Relaxed structures from a DFT study of the ligand transfer F* + BBr3 → Br* + BFBr2, which hands Br to a top Ga atom (originally bonded to 3 F and 2 O) on fluorinated β-Ga2O3(010), with 11.6 F per nm²

They can include metastable forms and reference structures, such as a clean host or a free molecule. Learned potentials proposed many of the starting structures, and made any amorphous part.

A slab (BBr3F32Ga48O56), relaxed in r2SCAN+rVV10 with the first 48 atoms held:
140
Lattice="11.595 0 0 -2.9132 11.8541 0 0 0 27.5" pbc="T T F"
F 0.421 1.846 6.002
F 6.207 1.847 6.006
F 2.45 10.017 6.001
F 8.243 10.016 6
F 1.438 5.93 6.186
F 7.235 5.929 6.186
F 4.337 5.929 6.371
F 10.134 5.93 6.371
Ga 0.072 5.023 7.224
Ga 5.868 5.022 7.224
Ga 2.802 6.839 7.224
Ga 8.6 6.838 7.224
F 1.545 0.019 7.572
F 7.342 0.02 7.572
Ga 1.18 1.976 7.566
Ga 6.975 1.976 7.567
O 1.456 3.825 7.609
F 4.438 3.794 7.647
O 7.253 3.825 7.608
F 10.237 3.793 7.646
O 1.418 8.035 7.608
O 7.216 8.034 7.609
F -1.565 8.067 7.646
F 4.232 8.066 7.645
Ga 1.692 9.885 7.566
Ga 7.489 9.884 7.566
F 1.327 11.842 7.574
F 7.126 11.844 7.573
O 0.003 5.939 8.832
O 2.871 5.923 8.832
O 5.801 5.938 8.832
O 8.669 5.922 8.832
O 2.711 2.022 8.922
O 8.508 2.022 8.923
Ga 2.882 4.02 8.894
Ga 8.68 4.019 8.893
Ga -0.009 7.841 8.893
Ga 5.79 7.84 8.894
O 0.161 9.838 8.921
O 5.959 9.839 8.92
Ga 4.268 1.071 9.055
Ga 10.066 1.071 9.054
O 0.104 1.823 9.086
O 5.9 1.823 9.087
O 2.77 10.037 9.085
O 8.567 10.038 9.085
Ga -1.396 10.79 9.053
Ga 4.402 10.79 9.053
Ga -0.034 4.844 10.314
Ga 5.765 4.848 10.321
Ga 2.907 7.015 10.318
Ga 8.713 7.011 10.322
O 4.159 3.97 10.377
O 9.954 3.968 10.373
O -1.283 7.902 10.374
O 4.516 7.888 10.375
O 1.542 3.848 10.468
O 7.333 3.843 10.469
O 1.34 8.024 10.47
O 7.135 8.006 10.466
O 4.268 0.078 10.613
O 10.064 0.058 10.586
Ga 1.347 1.858 10.559
Ga 7.129 1.852 10.567
Ga 1.532 10.019 10.568
Ga 7.33 10.001 10.558
O -1.388 11.802 10.582
O 4.409 11.797 10.586
O 0.06 5.886 11.84
Ga 2.993 4.078 11.891
Ga 8.772 4.07 11.886
O 5.856 5.853 11.872
O 2.808 5.994 11.861
O 8.604 5.984 11.859
Ga -0.104 7.802 11.891
Ga 5.7 7.771 11.885
O 2.796 2.085 11.994
O 8.588 2.08 11.981
O 0.089 9.788 11.991
O 5.888 9.769 11.979
Ga 10.161 1.08 12.126
O 0.172 1.958 12.073
O 5.966 1.958 12.094
O 2.694 9.927 12.092
O 8.508 9.889 12.071
Ga -1.488 10.778 12.118
Ga 4.317 10.773 12.127
Ga 4.364 1.068 12.195
O 4.176 4.147 13.423
O 10.014 4.11 13.356
Ga 5.838 4.832 13.404
Ga 0.03 4.886 13.368
Ga 2.826 7.029 13.377
Ga 8.617 6.985 13.398
O -1.34 7.725 13.372
O 4.466 7.75 13.357
Ga 1.452 1.901 13.548
O 1.579 3.926 13.485
O 7.412 3.906 13.533
O 7.07 7.948 13.518
O 1.262 7.953 13.523
Ga 7.232 9.942 13.549
O 1.462 0.006 13.609
Ga 7.257 1.896 13.565
Ga 1.439 9.982 13.597
O 4.383 11.849 13.618
O 7.227 11.842 13.613
O 4.339 0.034 13.737
F -0.088 2.14 14.799
F 5.752 2.126 14.811
O 8.691 2.104 14.842
O 2.888 2.151 14.831
O 0 9.738 14.842
F 3.008 9.671 14.772
F 8.784 9.699 14.805
Ga 8.951 3.948 14.88
Ga 2.963 4.006 14.869
F 0.128 5.93 14.87
F 8.608 5.91 14.887
F 2.85 5.961 14.891
F 5.951 5.956 14.855
Ga -0.254 7.896 14.88
Ga 5.544 7.892 14.874
O 5.828 9.732 14.858
Ga 10.073 0.904 15.224
Ga -1.397 10.931 15.209
Ga 4.45 10.927 15.227
Ga 4.27 0.985 15.386
F 3.017 11.754 16.11
F 8.658 11.848 16.071
F 4.537 4.256 16.255
F -0.137 11.836 16.261
F 5.837 11.845 16.265
F 9.743 4.086 16.434
F 4.789 7.705 16.44
F -0.957 7.726 16.468
Br 1.947 4.101 17.175
B 4.012 3.905 17.521
Br 4.506 1.913 17.767
Br 4.638 4.964 18.999

A slab (BrF31Ga48O56), relaxed in r2SCAN+rVV10 with the first 48 atoms held:
136
Lattice="11.595 0 0 -2.9132 11.8541 0 0 0 27.5" pbc="T T F"
F 0.421 1.846 6.002
F 6.207 1.847 6.006
F 2.45 10.017 6.001
F 8.243 10.016 6
F 1.438 5.93 6.186
F 7.235 5.929 6.186
F 4.337 5.929 6.371
F 10.134 5.93 6.371
Ga 0.072 5.023 7.224
Ga 5.868 5.022 7.224
Ga 2.802 6.839 7.224
Ga 8.6 6.838 7.224
F 1.545 0.019 7.572
F 7.342 0.02 7.572
Ga 1.18 1.976 7.566
Ga 6.975 1.976 7.567
O 1.456 3.825 7.609
F 4.438 3.794 7.647
O 7.253 3.825 7.608
F 10.237 3.793 7.646
O 1.418 8.035 7.608
O 7.216 8.034 7.609
F -1.565 8.067 7.646
F 4.232 8.066 7.645
Ga 1.692 9.885 7.566
Ga 7.489 9.884 7.566
F 1.327 11.842 7.574
F 7.126 11.844 7.573
O 0.003 5.939 8.832
O 2.871 5.923 8.832
O 5.801 5.938 8.832
O 8.669 5.922 8.832
O 2.711 2.022 8.922
O 8.508 2.022 8.923
Ga 2.882 4.02 8.894
Ga 8.68 4.019 8.893
Ga -0.009 7.841 8.893
Ga 5.79 7.84 8.894
O 0.161 9.838 8.921
O 5.959 9.839 8.92
Ga 4.268 1.071 9.055
Ga 10.066 1.071 9.054
O 0.104 1.823 9.086
O 5.9 1.823 9.087
O 2.77 10.037 9.085
O 8.567 10.038 9.085
Ga -1.396 10.79 9.053
Ga 4.402 10.79 9.053
Ga 5.763 4.85 10.324
Ga -0.033 4.851 10.324
Ga 2.907 7.009 10.324
Ga 8.705 7.009 10.323
O 4.156 3.975 10.381
O 9.956 3.973 10.374
O -1.286 7.891 10.373
O 4.512 7.889 10.373
O 7.337 3.849 10.47
O 1.539 3.851 10.472
O 1.335 8.012 10.469
O 7.132 8.011 10.47
O 4.267 0.062 10.591
O 10.062 0.06 10.588
Ga 1.345 1.86 10.558
Ga 7.139 1.858 10.561
Ga 1.533 10.003 10.562
Ga 7.33 10.002 10.561
O -1.391 11.8 10.587
O 4.406 11.798 10.588
Ga 2.988 4.078 11.905
Ga 8.786 4.078 11.892
O 0.066 5.875 11.865
O 5.862 5.869 11.868
O 2.809 5.991 11.868
O 8.607 5.99 11.866
Ga -0.116 7.787 11.89
Ga 5.683 7.783 11.89
O 2.794 2.087 11.975
O 8.591 2.084 11.98
O 0.085 9.776 11.982
O 5.882 9.773 11.983
Ga 4.364 1.083 12.136
Ga 10.162 1.082 12.129
O 0.171 1.964 12.075
O 5.969 1.965 12.079
O 2.705 9.894 12.079
O 8.501 9.896 12.078
Ga -1.488 10.776 12.128
Ga 4.31 10.775 12.129
O 4.218 4.125 13.398
O 10.027 4.112 13.366
Ga 0.064 4.863 13.4
Ga 5.858 4.858 13.401
Ga 2.815 7.005 13.399
Ga 8.614 6.998 13.402
O 4.45 7.749 13.369
O -1.352 7.755 13.368
Ga 1.448 1.913 13.548
O 1.62 3.912 13.538
O 7.419 3.911 13.528
O 1.258 7.955 13.536
O 7.059 7.952 13.536
O 1.459 0.01 13.616
O 7.265 0.01 13.618
Ga 7.254 1.911 13.554
Ga 1.43 9.949 13.562
Ga 7.229 9.947 13.561
O 1.425 11.848 13.628
O 7.216 11.849 13.621
F -0.104 2.141 14.807
O 2.885 2.094 14.801
F 5.706 2.131 14.799
O 8.679 2.107 14.838
F 2.989 9.721 14.808
F 8.783 9.724 14.81
O 0.002 9.759 14.846
O 5.801 9.754 14.848
Ga 3.142 3.947 14.925
Ga 8.951 3.956 14.883
F 0.08 5.949 14.876
F 2.779 5.929 14.881
F 5.903 5.948 14.878
F 8.59 5.914 14.881
Ga -0.271 7.909 14.884
Ga 5.531 7.907 14.883
Ga 4.269 0.914 15.238
Ga 10.063 0.913 15.228
Ga -1.38 10.956 15.227
Ga 4.419 10.953 15.228
F 0.005 0.007 16.083
F 5.808 0.001 16.087
F 2.9 0.012 16.27
F 8.702 0.006 16.267
F 9.695 4.085 16.456
F -1.015 7.777 16.456
F 4.784 7.754 16.453
Br 3.954 4.025 17.057
